Relaxed point defects in HgCaMo2O8 (P21/c)

Each is one defect in a periodic cell, named by the atoms that it adds and removes. Nearby atoms may have rearranged, and its site needn't be the most stable one. Unless it was free, the lattice is the bulk crystal's, which may come from another functional.

One interstitial H atom (Ca8HHg8Mo16O64, charge +1), loosely relaxed in r2SCAN+rVV10:
97
Lattice="0 -11.4776 0 -4.197 -5.7388 9.347 -9.6015 -5.7388 -4.4528" pbc="T T T"
Hg -9.629 -11.468 -4.331
Mo -7.231 -14.654 -3.064
Mo -7.221 -8.904 -3.057
Ca -4.818 -5.722 -2.207
O -6.386 -13.474 -2.071
Hg -10.633 -8.611 -2.138
O -6.334 -7.749 -2.075
O -8.805 -15.16 -2.042
O -8.777 -9.396 -2.008
O -9.09 -12.102 -1.879
O -9.101 -6.372 -1.895
O -6.72 -10.416 -1.52
O -6.73 -4.682 -1.525
Mo -8.264 -16.902 -0.73
Mo -8.255 -11.155 -0.713
O -3.944 -13.306 -0.592
O -3.929 -7.541 -0.582
O -1.62 -9.294 -0.187
O -1.557 -3.514 -0.247
O -1.869 -12.298 -0.087
O -4.29 -10.607 -0.082
O -1.862 -6.568 -0.041
O -4.295 -4.858 -0.031
Hg -0.005 -0.005 0
Ca -5.872 -14.333 0.122
Ca -5.853 -8.593 0.111
Hg -11.696 -11.493 0.23
O -9.849 -16.376 0.277
O -7.409 -12.332 0.28
O -9.839 -10.66 0.305
O -7.426 -6.609 0.262
O -10.115 -13.679 0.44
O -10.154 -7.969 0.448
O -7.777 -15.408 0.816
O -7.767 -9.651 0.828
Mo -3.464 -11.786 0.917
Mo -3.456 -6.041 0.962
Mo -9.306 -14.64 1.606
Mo -9.317 -8.91 1.612
O -4.978 -12.515 1.761
O -4.992 -6.773 1.761
O -2.619 -10.861 2.093
O -2.622 -5.088 2.124
O -2.906 -13.584 2.22
O -5.392 -15.148 2.339
O -5.324 -9.472 2.279
Hg -1.06 -8.601 2.35
O -2.916 -7.779 2.276
Ca -6.929 -17.222 2.437
Ca -6.888 -11.413 2.405
Hg -12.757 -20.145 2.593
O -10.893 -15.087 2.648
Hg -12.738 -14.245 2.551
O -8.43 -13.488 2.606
O -10.876 -9.42 2.648
O -8.496 -7.717 2.608
O -11.459 -17.699 2.811
O -11.156 -12.098 2.792
O -8.871 -16.192 3.125
O -8.787 -10.407 3.186
Mo -4.411 -14.046 3.29
Mo -4.491 -8.296 3.292
Mo -10.426 -16.855 3.951
Mo -10.331 -11.16 3.972
O -6.038 -7.574 4.089
O -6.008 -13.28 4.199
O -3.639 -15.045 4.438
O -3.647 -9.245 4.445
O -3.91 -12.363 4.521
O -6.411 -16.36 4.607
Hg -2.075 -11.483 4.555
O -3.967 -6.554 4.613
Ca -7.962 -14.401 4.745
O -6.263 -10.591 4.673
Ca -7.994 -8.553 4.795
O -9.619 -18.092 4.886
O -11.984 -16.356 5.027
O -9.486 -12.344 4.96
O -11.939 -10.668 4.968
O -12.27 -19.454 5.117
O -12.243 -13.677 5.141
O -9.889 -15.414 5.444
Mo -5.556 -11.901 5.538
O -9.877 -9.654 5.495
Mo -5.56 -6.051 5.612
O -7.114 -18.265 6.402
O -7.037 -12.438 6.46
O -4.35 -11.008 6.693
O -4.746 -16.57 6.781
O -7.442 -15.16 6.941
H -3.438 -11.404 6.883
O -7.412 -9.478 6.938
O -5.027 -7.78 6.923
O -5.008 -13.563 6.968
Ca -9.032 -17.226 7.103
Mo -6.587 -14.048 7.996
Mo -6.597 -8.294 7.951

One interstitial H atom (Ca8HHg8Mo16O64, charge -1), loosely relaxed in r2SCAN+rVV10:
97
Lattice="0 -11.4776 0 -4.197 -5.7388 9.347 -9.6015 -5.7388 -4.4528" pbc="T T T"
Hg -9.602 -11.536 -4.424
Mo -7.22 -14.66 -3.055
Mo -7.242 -8.953 -3.051
O -6.326 -13.506 -2.056
O -8.849 -9.458 -2.052
O -6.415 -7.775 -2.053
O -8.66 -15.164 -1.974
O -9.165 -12.194 -1.853
Hg -10.718 -14.544 -1.795
O -8.984 -6.338 -1.834
O -6.793 -10.492 -1.569
O -6.563 -4.742 -1.449
Mo -8.064 -16.948 -0.672
Mo -8.311 -11.212 -0.725
O -3.891 -13.336 -0.609
O -3.93 -7.584 -0.531
O -1.843 -12.338 -0.217
O -1.461 -9.206 -0.242
O -1.509 -3.545 -0.228
O -4.455 -10.701 -0.139
O -1.861 -6.58 -0.052
O -4.174 -4.84 -0.074
Hg -0.014 -11.476 0.002
Ca -5.788 -14.366 0.105
Ca -5.844 -8.678 0.075
O -7.452 -12.358 0.287
O -9.88 -10.689 0.305
O -7.318 -6.696 0.315
O -10.137 -7.956 0.454
O -10.091 -13.784 0.578
O -9.602 -16.683 0.655
O -7.686 -15.375 0.801
Mo -3.525 -11.878 0.786
O -7.8 -9.68 0.779
H -9.97 -17.51 1.027
Mo -3.433 -6.048 0.961
Mo -9.322 -8.942 1.602
Mo -9.205 -14.71 1.719
O -2.507 -10.831 1.671
O -5.019 -6.678 1.724
O -5.008 -12.53 1.771
O -2.566 -5.131 2.13
O -2.912 -13.461 2.244
O -5.265 -15.212 2.277
O -5.451 -9.414 2.272
O -3.019 -7.84 2.299
Hg -1.066 -2.807 2.362
Hg -12.732 -20.061 2.54
Ca -6.879 -17.163 2.507
Hg -12.699 -14.384 2.516
Ca -6.894 -11.475 2.474
O -10.894 -9.436 2.631
O -8.489 -7.763 2.596
O -11.109 -17.837 2.716
O -10.829 -15.149 2.737
O -8.396 -13.494 2.685
O -11.218 -12.11 2.831
O -8.827 -10.456 3.146
O -8.77 -16.145 3.242
Mo -4.602 -8.201 3.24
Mo -4.49 -14.006 3.301
Mo -10.37 -16.909 3.952
Mo -10.356 -11.164 3.981
O -6.148 -7.382 4.04
O -6.039 -13.354 4.086
Hg -2.298 -10.824 4.146
O -3.601 -14.946 4.439
O -4.024 -9.133 4.567
O -4.02 -6.477 4.552
O -6.378 -16.226 4.665
O -3.963 -12.28 4.676
O -6.42 -10.688 4.662
Hg -2.143 -5.736 4.679
Ca -7.931 -8.619 4.769
O -9.511 -18.105 4.919
Ca -7.955 -14.312 4.889
O -11.945 -16.449 4.96
O -9.526 -12.353 4.977
O -11.944 -10.663 5.017
O -12.184 -19.422 5.107
O -12.266 -13.754 5.116
O -9.881 -15.417 5.531
O -9.851 -9.674 5.479
Mo -5.577 -5.986 5.614
Mo -5.469 -11.813 5.655
O -7.07 -18.232 6.422
O -7.061 -12.597 6.459
O -4.681 -16.585 6.794
O -4.986 -13.526 6.943
O -4.747 -10.818 6.86
O -7.394 -9.438 6.938
O -4.961 -7.807 6.893
O -7.434 -15.248 7.03
Ca -9.046 -17.252 7.058
Ca -8.867 -11.4 7.074
Mo -6.468 -8.312 7.937
Mo -6.585 -14.035 7.983

One interstitial H atom (Ca8HHg8Mo16O64, charge -3), loosely relaxed in r2SCAN+rVV10:
97
Lattice="0 -11.4776 0 -4.197 -5.7388 9.347 -9.6015 -5.7388 -4.4528" pbc="T T T"
Hg -9.593 -11.464 -4.422
Mo -7.25 -14.676 -3.09
Mo -7.194 -8.913 -3.099
Ca -4.85 -5.786 -2.197
O -8.846 -15.187 -2.08
O -6.438 -13.469 -2.105
O -8.597 -9.415 -2.058
O -6.292 -7.788 -2.055
O -9.125 -6.423 -1.911
O -9.074 -11.995 -1.755
Hg -10.682 -8.61 -1.645
O -6.526 -10.53 -1.451
O -6.776 -4.704 -1.549
Mo -8.312 -16.923 -0.742
Mo -8.053 -11.159 -0.639
O -3.91 -7.488 -0.57
O -3.923 -13.324 -0.546
O -1.45 -3.478 -0.251
O -1.54 -9.251 -0.188
O -1.844 -6.538 -0.156
O -1.832 -12.328 -0.072
O -4.105 -10.55 -0.117
O -4.403 -4.86 -0.055
Ca -5.897 -14.356 -0.013
Ca -5.747 -8.647 0.079
O -9.915 -16.445 0.263
O -7.363 -12.438 0.33
O -7.426 -6.588 0.252
O -10.226 -13.686 0.441
O -7.874 -15.364 0.688
O -9.597 -10.887 0.747
O -9.994 -7.977 0.676
O -7.639 -9.658 0.773
Mo -3.423 -11.796 0.921
Mo -3.517 -6.078 0.862
H -9.991 -11.677 1.168
Mo -9.374 -14.666 1.567
O -5.053 -12.347 1.621
Mo -9.137 -8.935 1.836
O -4.993 -6.742 1.825
O -2.496 -5.128 1.858
O -2.563 -10.935 2.142
O -5.705 -15.055 2.151
O -3.171 -13.667 2.196
O -2.898 -7.727 2.243
O -5.203 -9.444 2.261
Hg -1.056 -8.543 2.343
Ca -6.91 -17.167 2.41
Ca -6.808 -11.33 2.464
O -10.925 -15.181 2.618
O -8.556 -13.505 2.582
O -11.029 -11.997 2.73
O -8.175 -7.738 2.707
O -11.219 -17.853 2.821
O -10.567 -9.274 2.954
O -8.852 -16.204 3.059
Mo -4.735 -13.929 3.135
Mo -4.432 -8.266 3.326
O -8.608 -10.474 3.366
Mo -10.342 -16.917 3.952
O -6.211 -13.027 3.996
Mo -10.267 -11.128 4.005
O -5.97 -7.678 4.159
Hg -2.29 -4.847 4.339
O -4.347 -15.044 4.375
O -3.524 -9.214 4.44
O -6.56 -16.504 4.64
O -4.013 -12.355 4.556
Hg -2.13 -11.62 4.698
O -6.222 -10.435 4.662
O -3.954 -6.469 4.65
Ca -7.947 -14.287 4.762
O -9.497 -18.102 4.944
Hg -13.772 -11.496 4.873
Ca -7.929 -8.594 4.909
O -11.916 -16.405 5.004
O -9.507 -12.377 4.996
O -11.897 -10.698 4.986
O -12.276 -19.491 5.079
O -12.154 -13.661 5.064
O -9.813 -15.424 5.434
Mo -5.541 -11.726 5.622
O -9.843 -9.673 5.576
Mo -5.516 -6.101 5.597
O -7.078 -12.377 6.41
O -7.091 -18.392 6.45
Hg -3.108 -14.77 6.622
O -4.591 -10.87 6.787
O -4.92 -16.582 6.873
O -7.423 -15.058 6.927
O -4.995 -7.792 6.92
Ca -8.806 -17.046 7.003
O -5.002 -13.513 6.968
O -7.428 -9.54 7.04
Hg -3.144 -8.577 6.999
Mo -6.447 -13.978 7.963
Mo -6.584 -8.309 7.977

One interstitial H atom (Ca8HHg8Mo16O64, charge -2, atomic moments summing to 0.9 μB), loosely relaxed in r2SCAN+rVV10:
97
Lattice="0 -11.4776 0 -4.197 -5.7388 9.347 -9.6015 -5.7388 -4.4528" pbc="T T T"
Hg -9.601 -11.461 -4.429
Hg -9.589 -5.79 -4.429
Mo -7.242 -14.679 -3.059
Mo -7.192 -8.904 -3.072
Hg -10.656 -14.251 -2.081
O -6.396 -13.491 -2.086
O -6.313 -7.74 -2.061
O -8.84 -15.17 -2.037
O -8.628 -9.416 -2.023
O -9.157 -6.426 -1.861
O -9.037 -12.052 -1.79
Hg -10.67 -8.722 -1.725
O -6.78 -4.72 -1.56
O -6.535 -10.448 -1.472
Mo -8.305 -16.927 -0.722
Mo -8.05 -11.176 -0.674
O -3.894 -7.567 -0.603
O -3.925 -13.314 -0.516
O -1.457 -3.472 -0.269
O -1.511 -9.258 -0.219
O -1.833 -6.571 -0.211
O -1.844 -12.319 -0.058
O -4.148 -10.566 -0.078
O -4.43 -4.924 -0.128
Ca -5.866 -14.39 0.045
Ca -5.787 -8.618 0.083
O -9.883 -16.412 0.308
O -7.26 -12.427 0.297
O -7.438 -6.6 0.281
O -10.169 -13.677 0.477
O -10.113 -8.049 0.595
O -9.56 -10.956 0.704
O -7.811 -15.392 0.764
O -7.691 -9.619 0.753
Mo -3.51 -6.114 0.792
H -10.011 -11.792 0.992
Mo -3.415 -11.771 0.96
Mo -9.324 -14.664 1.604
O -2.494 -5.081 1.704
O -4.996 -12.364 1.752
Mo -9.197 -8.972 1.751
O -4.998 -6.75 1.784
O -2.532 -10.869 2.131
O -5.479 -15.119 2.247
O -2.912 -7.711 2.236
O -3.036 -13.59 2.276
O -5.27 -9.444 2.261
Hg -12.703 -20.151 2.477
Ca -6.902 -17.21 2.469
Hg -12.733 -14.316 2.544
Ca -6.898 -11.428 2.472
O -10.896 -15.165 2.641
O -8.487 -13.485 2.596
O -11.109 -12.078 2.74
O -8.355 -7.744 2.678
O -11.216 -17.836 2.83
O -10.806 -9.391 2.779
O -8.822 -16.177 3.124
Mo -4.614 -13.92 3.221
O -8.743 -10.407 3.277
Mo -4.489 -8.252 3.293
Mo -10.346 -16.895 3.975
O -6.155 -13.096 4.038
Mo -10.348 -11.162 3.973
O -6.037 -7.605 4.091
Hg -2.276 -5.04 4.17
O -3.6 -9.192 4.43
O -4.049 -14.872 4.544
O -4.01 -12.219 4.548
O -6.43 -16.416 4.65
Hg -2.136 -11.479 4.688
O -6.354 -10.468 4.654
O -3.976 -6.514 4.66
Ca -7.927 -14.335 4.769
O -9.499 -12.367 4.942
Ca -7.952 -8.569 4.883
O -9.501 -18.084 4.96
O -11.922 -16.407 5.02
O -11.931 -10.709 4.988
O -12.278 -19.493 5.105
O -12.176 -13.683 5.084
O -9.826 -15.408 5.457
O -9.871 -9.675 5.535
Mo -5.572 -11.715 5.603
Mo -5.474 -6.061 5.646
O -7.071 -12.462 6.421
O -7.067 -18.329 6.456
O -4.663 -10.85 6.785
O -4.765 -16.546 6.864
O -7.401 -15.153 6.935
O -4.979 -13.546 6.885
O -4.986 -7.781 6.925
O -7.445 -9.493 7.025
Ca -8.862 -17.114 7.067
Ca -9.045 -11.503 7.079
Mo -6.473 -14.03 7.941
Mo -6.585 -8.283 7.977

One interstitial H atom (Ca8HHg8Mo16O64, atomic moments summing to 0.9 μB), loosely relaxed in r2SCAN+rVV10:
97
Lattice="0 -11.4776 0 -4.197 -5.7388 9.347 -9.6015 -5.7388 -4.4528" pbc="T T T"
Mo -7.221 -14.641 -3.063
Mo -7.234 -8.908 -3.065
Ca -4.782 -5.737 -2.205
O -6.38 -13.467 -2.06
O -6.357 -7.755 -2.072
O -8.798 -15.155 -2.048
O -8.79 -9.406 -2.015
O -9.093 -12.108 -1.877
O -9.08 -6.369 -1.897
O -6.726 -10.423 -1.516
O -6.717 -4.677 -1.527
Mo -8.249 -16.897 -0.73
Mo -8.259 -11.164 -0.711
O -3.943 -13.286 -0.59
O -3.962 -7.563 -0.554
O -1.528 -9.186 -0.279
O -1.56 -3.493 -0.221
O -1.873 -12.271 -0.103
O -4.305 -10.601 -0.056
Hg -0.021 -11.439 -0.011
O -1.894 -6.538 -0.044
O -4.304 -4.863 -0.025
Hg -11.653 -17.228 0.127
Ca -5.853 -14.343 0.113
Ca -5.87 -8.601 0.118
Hg -0.042 -5.713 0.058
O -9.819 -16.383 0.288
O -7.418 -12.337 0.29
O -9.846 -10.662 0.304
O -7.413 -6.601 0.269
O -10.142 -7.969 0.447
O -10.116 -13.693 0.453
O -7.758 -15.392 0.822
O -7.776 -9.66 0.832
Mo -3.463 -11.784 0.925
Mo -3.456 -6.043 0.97
Mo -9.294 -14.643 1.621
Mo -9.323 -8.915 1.622
O -4.986 -12.521 1.755
O -4.996 -6.786 1.775
O -2.601 -10.848 2.081
O -2.633 -5.092 2.143
O -2.908 -13.565 2.203
O -5.352 -15.185 2.307
O -5.34 -9.484 2.293
Hg -1.059 -8.607 2.308
O -2.918 -7.791 2.266
Hg -1.043 -2.868 2.321
Ca -6.914 -17.206 2.442
Ca -6.897 -11.44 2.437
O -10.886 -15.108 2.649
O -8.441 -13.481 2.629
O -10.892 -9.414 2.648
O -8.49 -7.73 2.617
O -11.374 -17.741 2.816
O -11.178 -12.1 2.792
O -8.849 -16.183 3.13
O -8.81 -10.419 3.172
Mo -4.434 -14.044 3.278
Mo -4.497 -8.301 3.287
Mo -10.398 -16.862 3.96
Mo -10.355 -11.156 3.966
O -6.038 -7.573 4.095
O -6.011 -13.329 4.155
O -3.615 -15.004 4.435
O -3.646 -9.242 4.441
O -3.902 -12.3 4.477
O -6.399 -16.354 4.614
O -3.968 -6.558 4.603
O -6.367 -10.599 4.705
Hg -2.102 -5.752 4.678
Ca -7.961 -14.336 4.815
Ca -7.968 -8.59 4.8
O -9.574 -18.079 4.913
O -11.969 -16.375 5.022
O -9.519 -12.334 4.965
O -11.947 -10.651 4.971
O -12.247 -19.432 5.12
O -12.258 -13.685 5.131
O -9.889 -15.398 5.45
Mo -5.529 -11.899 5.49
O -9.879 -9.641 5.486
Mo -5.559 -6.057 5.61
O -7.108 -18.27 6.406
O -7.087 -12.545 6.509
O -4.724 -16.593 6.777
O -4.339 -10.995 6.803
O -5.02 -13.571 6.871
H -3.427 -11.396 6.863
O -5.028 -7.796 6.921
O -7.483 -15.235 6.969
Hg -3.174 -14.389 7.03
O -7.432 -9.472 6.974
Hg -3.152 -8.569 6.989
Ca -9.011 -17.207 7.113
Mo -6.643 -14.007 7.921
Mo -6.592 -8.288 7.959

One interstitial H atom (Ca8HHg8Mo16O64, charge +1), loosely relaxed in HSE06:
97
Lattice="0 -11.4776 0 -4.197 -5.7388 9.347 -9.6015 -5.7388 -4.4528" pbc="T T T"
Hg -9.627 -11.47 -4.333
Mo -7.232 -14.673 -3.058
Mo -7.223 -8.922 -3.054
Ca -4.837 -11.49 -2.243
Ca -4.823 -5.72 -2.205
O -8.81 -15.163 -2.056
O -6.4 -13.505 -2.075
Hg -10.631 -8.614 -2.136
O -6.346 -7.781 -2.081
O -8.783 -9.401 -2.027
O -9.069 -12.084 -1.86
O -9.082 -6.357 -1.874
O -6.728 -10.422 -1.522
O -6.74 -4.688 -1.529
Mo -8.268 -16.885 -0.727
Mo -8.258 -11.136 -0.711
O -3.933 -13.316 -0.588
O -3.92 -7.546 -0.582
O -1.574 -3.497 -0.269
O -1.635 -9.275 -0.21
O -1.862 -12.3 -0.07
O -4.277 -10.642 -0.076
O -1.856 -6.57 -0.028
O -4.281 -4.894 -0.027
Hg -0.002 -0.007 0.003
Ca -5.874 -14.332 0.121
Ca -5.854 -8.593 0.108
Hg -11.696 -11.496 0.23
O -9.854 -16.378 0.265
O -7.421 -12.297 0.275
O -9.845 -10.658 0.289
O -7.439 -6.575 0.257
O -10.095 -13.699 0.462
O -10.138 -7.986 0.469
O -7.784 -15.404 0.814
O -7.779 -9.641 0.822
Mo -3.46 -11.805 0.913
Mo -3.454 -6.06 0.961
Mo -9.307 -14.661 1.611
Mo -9.322 -8.926 1.617
O -4.968 -12.507 1.765
O -4.983 -6.769 1.765
O -2.637 -10.881 2.074
O -2.639 -5.108 2.104
O -2.897 -13.584 2.236
O -5.378 -15.112 2.347
O -5.319 -9.441 2.285
O -2.911 -7.78 2.288
Ca -6.931 -17.225 2.436
Ca -6.892 -11.414 2.398
Hg -1.061 -8.602 2.352
Hg -12.74 -14.252 2.549
Hg -12.755 -20.139 2.597
O -10.897 -15.09 2.633
O -8.442 -13.524 2.604
O -10.883 -9.425 2.634
O -8.512 -7.746 2.601
O -11.438 -17.687 2.83
O -11.13 -12.084 2.813
O -8.882 -16.2 3.123
O -8.793 -10.408 3.184
Mo -4.405 -14.022 3.281
Mo -4.494 -8.28 3.286
Mo -10.43 -16.838 3.95
Mo -10.331 -11.142 3.975
O -6.031 -7.58 4.094
O -5.999 -13.277 4.21
O -3.658 -15.025 4.41
O -3.671 -9.229 4.421
O -3.909 -12.37 4.533
O -6.399 -16.391 4.611
Hg -2.079 -11.483 4.564
O -3.963 -6.556 4.627
Ca -7.968 -14.408 4.745
O -6.243 -10.626 4.686
Ca -8 -8.544 4.794
O -9.636 -18.058 4.88
O -11.989 -16.351 5.014
O -9.493 -12.307 4.957
O -11.94 -10.667 4.954
O -12.248 -19.472 5.14
O -12.223 -13.693 5.163
O -9.899 -15.409 5.439
Mo -5.553 -11.92 5.542
O -9.885 -9.645 5.493
Mo -5.559 -6.067 5.609
O -7.106 -18.258 6.406
O -7.021 -12.424 6.46
O -4.357 -11.017 6.682
O -4.766 -16.585 6.759
O -7.427 -15.123 6.945
H -3.463 -11.404 6.875
O -7.396 -9.446 6.94
O -5.02 -7.773 6.937
O -5.004 -13.564 6.977
Mo -6.592 -8.278 7.946
Mo -6.582 -14.027 7.994

One interstitial H atom (Ca8HHg8Mo16O64, atomic moments summing to 0.9 μB), loosely relaxed in HSE06:
97
Lattice="0 -11.4776 0 -4.197 -5.7388 9.347 -9.6015 -5.7388 -4.4528" pbc="T T T"
Mo -7.221 -14.658 -3.059
Mo -7.234 -8.928 -3.059
Ca -4.817 -11.47 -2.234
Ca -4.776 -5.734 -2.206
O -8.803 -15.155 -2.062
O -6.392 -13.5 -2.062
O -6.372 -7.786 -2.076
O -8.797 -9.411 -2.032
O -9.071 -12.091 -1.858
O -9.063 -6.35 -1.873
O -6.736 -10.429 -1.52
O -6.727 -4.683 -1.528
Mo -8.25 -16.878 -0.727
Mo -8.263 -11.144 -0.709
O -3.934 -13.294 -0.586
O -3.951 -7.575 -0.545
O -1.541 -9.163 -0.301
O -1.582 -3.474 -0.242
O -1.869 -12.273 -0.089
O -4.297 -10.637 -0.051
O -1.888 -6.536 -0.03
Hg -0.04 -5.708 0.043
O -4.293 -4.899 -0.022
Hg -11.65 -17.223 0.128
Ca -5.855 -14.343 0.114
Ca -5.87 -8.598 0.117
O -9.829 -16.378 0.273
O -7.432 -12.301 0.285
O -9.853 -10.66 0.289
O -7.429 -6.567 0.267
O -10.095 -13.71 0.478
O -10.126 -7.986 0.468
O -7.769 -15.388 0.822
O -7.787 -9.648 0.826
Mo -3.461 -11.802 0.92
Mo -3.453 -6.062 0.964
Mo -9.297 -14.659 1.63
Mo -9.326 -8.931 1.625
O -4.976 -12.512 1.76
O -4.989 -6.781 1.779
O -2.621 -10.864 2.059
O -2.651 -5.112 2.12
O -2.9 -13.56 2.216
O -5.337 -15.151 2.309
O -5.333 -9.452 2.298
Hg -1.058 -8.606 2.306
O -2.914 -7.789 2.279
Hg -1.043 -2.871 2.319
Ca -6.915 -17.206 2.443
Ca -6.899 -11.438 2.43
O -10.89 -15.113 2.635
O -8.455 -13.511 2.628
O -10.9 -9.414 2.632
O -8.505 -7.763 2.614
O -11.332 -17.736 2.831
O -11.162 -12.083 2.81
O -8.857 -16.19 3.132
O -8.819 -10.423 3.167
Mo -4.429 -14.026 3.268
Mo -4.498 -8.281 3.28
Mo -10.395 -16.848 3.963
Mo -10.361 -11.137 3.966
O -6.031 -7.583 4.099
O -5.998 -13.33 4.154
O -3.635 -15 4.397
O -3.67 -9.228 4.416
O -3.881 -12.323 4.499
O -6.385 -16.389 4.618
O -3.964 -6.563 4.618
O -6.343 -10.643 4.713
Hg -2.102 -5.756 4.677
Ca -7.963 -14.323 4.828
Ca -7.966 -8.595 4.799
O -9.586 -18.047 4.914
O -11.971 -16.369 5.004
O -9.536 -12.297 4.96
O -11.954 -10.646 4.953
O -12.225 -19.446 5.143
O -12.238 -13.702 5.157
O -9.896 -15.388 5.45
Mo -5.51 -11.92 5.494
O -9.887 -9.632 5.482
Mo -5.558 -6.076 5.607
O -7.101 -18.266 6.407
O -7.086 -12.544 6.515
O -4.745 -16.61 6.756
O -4.347 -10.991 6.824
O -5.021 -13.576 6.878
H -3.449 -11.374 6.855
O -5.025 -7.793 6.935
O -7.469 -15.209 6.977
Hg -3.175 -14.383 7.025
O -7.416 -9.443 6.976
Hg -3.158 -8.586 6.992
Mo -6.646 -13.995 7.916
Mo -6.592 -8.27 7.954
Hg -4.219 -17.176 9.333

One interstitial H atom (Ca8HHg8Mo16O64, charge -1), loosely relaxed in HSE06:
97
Lattice="0 -11.4776 0 -4.197 -5.7388 9.347 -9.6015 -5.7388 -4.4528" pbc="T T T"
Hg -9.602 -11.54 -4.42
Mo -7.219 -14.671 -3.053
Mo -7.245 -8.971 -3.043
O -6.338 -13.531 -2.06
O -8.859 -9.457 -2.059
O -6.426 -7.814 -2.054
O -8.647 -15.171 -1.99
Hg -10.729 -14.612 -1.754
O -9.148 -12.171 -1.828
O -8.953 -6.319 -1.801
O -6.805 -10.498 -1.571
O -6.556 -4.742 -1.454
Mo -8.045 -16.928 -0.664
Mo -8.315 -11.194 -0.718
O -3.883 -13.344 -0.61
O -3.921 -7.593 -0.528
O -1.489 -9.195 -0.264
O -1.527 -3.531 -0.262
O -1.839 -12.343 -0.208
O -4.445 -10.735 -0.142
O -4.163 -4.876 -0.066
O -1.856 -6.584 -0.039
Ca -5.786 -14.363 0.098
Ca -5.841 -8.682 0.078
O -7.468 -12.321 0.287
O -9.888 -10.683 0.296
O -7.293 -6.662 0.299
O -10.119 -7.976 0.471
O -10.069 -13.808 0.6
O -9.566 -16.68 0.662
O -7.683 -15.36 0.796
Mo -3.525 -11.895 0.777
O -7.811 -9.669 0.777
H -9.948 -17.5 1.025
Mo -3.431 -6.066 0.959
O -2.532 -10.847 1.647
Mo -9.323 -8.954 1.606
Mo -9.198 -14.728 1.724
O -5.01 -6.667 1.735
O -5.002 -12.516 1.768
O -2.591 -5.146 2.113
O -2.914 -13.461 2.25
O -5.26 -15.181 2.276
O -5.432 -9.379 2.27
O -3.02 -7.83 2.323
Hg -1.07 -2.809 2.365
Hg -12.734 -20.062 2.532
Ca -6.872 -17.168 2.515
Hg -12.695 -14.386 2.524
Ca -6.893 -11.469 2.478
O -10.902 -9.436 2.619
O -8.502 -7.795 2.596
O -11.091 -17.82 2.745
O -10.832 -15.157 2.722
O -8.403 -13.526 2.678
O -11.196 -12.093 2.852
O -8.837 -10.458 3.143
O -8.774 -16.146 3.246
Mo -4.597 -8.181 3.238
Mo -4.498 -13.993 3.29
Mo -10.37 -16.891 3.959
Mo -10.357 -11.149 3.986
O -6.144 -7.381 4.032
O -6.039 -13.365 4.083
Hg -2.338 -10.832 4.147
O -3.628 -14.925 4.415
O -4.047 -9.11 4.553
O -4.014 -6.477 4.573
O -6.369 -16.253 4.673
O -3.988 -12.281 4.673
O -6.406 -10.713 4.658
Hg -2.147 -5.719 4.671
Ca -7.932 -8.62 4.768
O -9.523 -18.073 4.918
O -11.95 -16.451 4.949
Ca -7.953 -14.316 4.891
O -9.534 -12.319 4.973
O -11.95 -10.66 5.001
O -12.17 -19.44 5.13
O -12.25 -13.774 5.14
O -9.892 -15.416 5.53
O -9.861 -9.667 5.475
Mo -5.473 -11.827 5.647
Mo -5.577 -5.999 5.609
O -7.061 -18.229 6.422
O -7.06 -12.595 6.455
O -4.706 -16.599 6.775
O -4.763 -10.836 6.832
O -4.983 -13.521 6.948
O -7.382 -9.411 6.938
O -4.955 -7.81 6.903
O -7.423 -15.218 7.033
Ca -9.053 -17.259 7.058
Ca -8.856 -11.391 7.077
Mo -6.468 -8.295 7.927
Mo -6.585 -14.021 7.977
Hg -4.211 -17.209 9.336
